Relaxed crystal structures

ZrRuH3 (Pm-3m), relaxed in r2SCAN:
{"group": "Pm-3m", "cell": {"a": 3.526}, "sites": [["Zr", "1a", 0, 0, 0], ["Ru", "1b", 0.5, 0.5, 0.5], ["H", "3c", 0, 0.5, 0.5]]}

Zr2H (Pn-3m), relaxed in r2SCAN:
{"group": "Pn-3m", "origin": 2, "cell": {"a": 4.654}, "sites": [["Zr", "4b", 0, 0, 0], ["H", "2a", 0.25, 0.25, 0.25]]}

LaRhH3 (Pm-3m), relaxed in PBE:
{"group": "Pm-3m", "cell": {"a": 3.799}, "sites": [["La", "1a", 0, 0, 0], ["Rh", "1b", 0.5, 0.5, 0.5], ["H", "3c", 0, 0.5, 0.5]]}

Mo2H3 (P-3m1), relaxed in PBE:
{"group": "P-3m1", "cell": {"a": 3.026, "c": 4.913}, "sites": [["Mo", "2d", "1/3", "2/3", 0.2255], ["H", "1a", 0, 0, 0], ["H", "2d", "1/3", "2/3", 0.619]]}

Mo2H3 (P-3m1), relaxed in r2SCAN:
{"group": "P-3m1", "cell": {"a": 3.006, "c": 4.935}, "sites": [["Mo", "2d", "1/3", "2/3", 0.2216], ["H", "1a", 0, 0, 0], ["H", "2d", "1/3", "2/3", 0.6173]]}

Mo2H3 (P-4m2), relaxed in r2SCAN:
{"group": "P-4m2", "cell": {"a": 3.054, "c": 4.297}, "sites": [["Mo", "2g", 0, 0.5, 0.2748], ["H", "1a", 0, 0, 0], ["H", "1b", 0.5, 0.5, 0], ["H", "1c", 0.5, 0.5, 0.5]]}

YRhH3 (Pm-3m), relaxed in PBE:
{"group": "Pm-3m", "cell": {"a": 3.662}, "sites": [["Y", "1a", 0, 0, 0], ["Rh", "1b", 0.5, 0.5, 0.5], ["H", "3c", 0, 0.5, 0.5]]}

ThRuH3 (Pm-3m), relaxed in PBE:
{"group": "Pm-3m", "cell": {"a": 3.751}, "sites": [["Th", "1a", 0, 0, 0], ["Ru", "1b", 0.5, 0.5, 0.5], ["H", "3c", 0, 0.5, 0.5]]}

Sc2TcH2 (I4/mmm), relaxed in r2SCAN:
{"group": "I4/mmm", "cell": {"a": 3.215, "c": 11.961}, "sites": [["Tc", "2a", 0, 0, 0], ["Sc", "4e", 0, 0, 0.3588], ["H", "4d", 0, 0.5, 0.25]]}

CaPtH3 (Pm-3m), relaxed in PBE:
{"group": "Pm-3m", "cell": {"a": 3.741}, "sites": [["Ca", "1a", 0, 0, 0], ["Pt", "1b", 0.5, 0.5, 0.5], ["H", "3c", 0, 0.5, 0.5]]}

Ti2H (Pmmm), relaxed in r2SCAN:
{"group": "Pmmm", "cell": {"a": 2.954, "b": 5.947, "c": 4.293}, "sites": [["Ti", "1a", 0, 0, 0], ["Ti", "2p", 0.5, 0.2681, 0.5], ["Ti", "1e", 0, 0.5, 0], ["H", "2s", 0.5, 0, 0.2595]]}

Zr2NbH2 (I4/mmm), relaxed in r2SCAN:
{"group": "I4/mmm", "cell": {"a": 3.409, "c": 11.983}, "sites": [["Nb", "2a", 0, 0, 0], ["Zr", "4e", 0, 0, 0.3531], ["H", "4d", 0, 0.5, 0.25]]}
